Relaxed surfaces of MgPt4Cu (Cmmm)

Miller indices refer to the conventional cell with roughly a = 3.9 Å, b = 11.6 Å, c = 3.9 Å. A slab's termination, or an adsorbate's site, needn't be the most stable one. Unless it was free, the lattice is the bulk crystal's, which may come from another functional.

A (131) slab with CH3 added as an adsorbate (CCu4H3Mg4Pt16), relaxed in r2SCAN with the first 12 atoms held:
28
Lattice="5.5012 0 0 -1.3473 7.1329 0 0 0 21.1395" pbc="T T F"
Mg 2.757 1.568 5.796
Cu -0.007 1.54 5.997
Pt 4.158 3.918 5.989
Pt 1.379 3.951 6.028
Pt 0.006 6.348 5.988
Pt 2.787 6.32 5.984
Pt 1.391 2.292 8.126
Cu 1.402 7.117 8.143
Pt 4.122 2.319 8.153
Mg 4.144 7.099 8.161
Pt 0.013 4.789 8.325
Pt 2.772 4.798 8.311
Pt 4.119 0.748 10.346
Pt 1.381 0.769 10.336
Pt 0 3.241 10.501
Pt 2.77 3.21 10.478
Mg 1.398 5.574 10.464
Cu 4.14 5.555 10.493
Pt 0.007 1.566 12.602
Cu 1.39 3.979 12.62
Pt 0.035 6.281 12.636
Pt 2.757 6.308 12.64
Pt 2.73 1.58 12.792
Mg 4.138 3.959 12.79
C 2.741 1.777 14.851
H 1.979 1.099 15.237
H 3.721 1.49 15.232
H 2.502 2.796 15.161
